Relaxed surfaces of Y3Co (Pnma)

Miller indices refer to the conventional cell with roughly a = 7.0 Å, b = 9.5 Å, c = 6.3 Å. A slab's termination, or an adsorbate's site, needn't be the most stable one. Unless it was free, the lattice is the bulk crystal's, which may come from another functional.

A (010) slab (4 Co and 12 Y atoms), relaxed in RPBE:
16
Lattice="6.3649 0 0 0 7.052 0 0 0 23.5609" pbc="T T F"
Y 4.296 2.389 7.828
Y 5.251 5.915 7.828
Y 0.967 3.233 9.304
Y 2.216 6.759 9.304
Co 5.962 0.818 9.505
Co 3.585 4.344 9.505
Y 4.304 2.264 11.201
Y 5.243 5.79 11.201
Y 1.122 1.262 12.36
Y 2.061 4.788 12.36
Co 2.779 2.708 14.056
Co 0.403 6.234 14.056
Y 4.149 0.293 14.256
Y 5.398 3.819 14.256
Y 1.113 1.137 15.733
Y 2.069 4.663 15.733

A (010) slab with C added as an adsorbate (1 C, 4 Co and 12 Y atoms), relaxed in RPBE with the first 8 atoms held:
17
Lattice="6.3649 0 0 0 7.052 0 0 0 23.5609" pbc="T T F"
Y 4.296 2.389 6.578
Y 5.251 5.915 6.578
Y 0.967 3.233 8.054
Y 2.216 6.759 8.054
Co 5.962 0.818 8.255
Co 3.585 4.344 8.255
Y 4.304 2.264 9.951
Y 5.243 5.79 9.951
Y 0.907 1.137 11.14
Y 2.229 4.613 11.05
C 5.827 6.532 12.606
Y 3.683 0.373 12.975
Co 1.806 2.725 13.048
Y 5.549 4.096 13.033
Co 1.25 5.892 12.989
Y 0.418 0.75 14.462
Y 2.304 4.236 14.889

A (010) slab (4 Co and 12 Y atoms), relaxed in RPBE with the first 8 atoms held:
16
Lattice="6.3649 0 0 0 7.052 0 0 0 23.5609" pbc="T T F"
Y 4.296 2.389 6.578
Y 5.251 5.915 6.578
Y 0.967 3.233 8.054
Y 2.216 6.759 8.054
Co 5.962 0.818 8.255
Co 3.585 4.344 8.255
Y 4.304 2.264 9.951
Y 5.243 5.79 9.951
Y 0.976 1.195 11.197
Y 2.202 4.719 11.185
Y 3.795 0.407 13.029
Y 5.753 3.933 13.033
Co 2.037 2.684 13.082
Co 1.152 6.207 13.09
Y 0.759 1.036 14.753
Y 2.429 4.556 14.751

A (010) slab with O added as an adsorbate (4 Co, 1 O and 12 Y atoms), relaxed in RPBE with the first 8 atoms held:
17
Lattice="6.3649 0 0 0 7.052 0 0 0 23.5609" pbc="T T F"
Y 4.296 2.389 6.578
Y 5.251 5.915 6.578
Y 0.967 3.233 8.054
Y 2.216 6.759 8.054
Co 5.962 0.818 8.255
Co 3.585 4.344 8.255
Y 4.304 2.264 9.951
Y 5.243 5.79 9.951
Y 1.104 1.265 11.086
Y 2.051 4.786 11.142
Co 2.917 2.717 12.657
Co 0.317 6.269 12.712
Y 4.104 0.332 12.93
Y 5.339 3.886 13.205
Y 1.081 1.326 14.478
Y 1.878 4.677 14.546
O 0.299 3.279 14.911
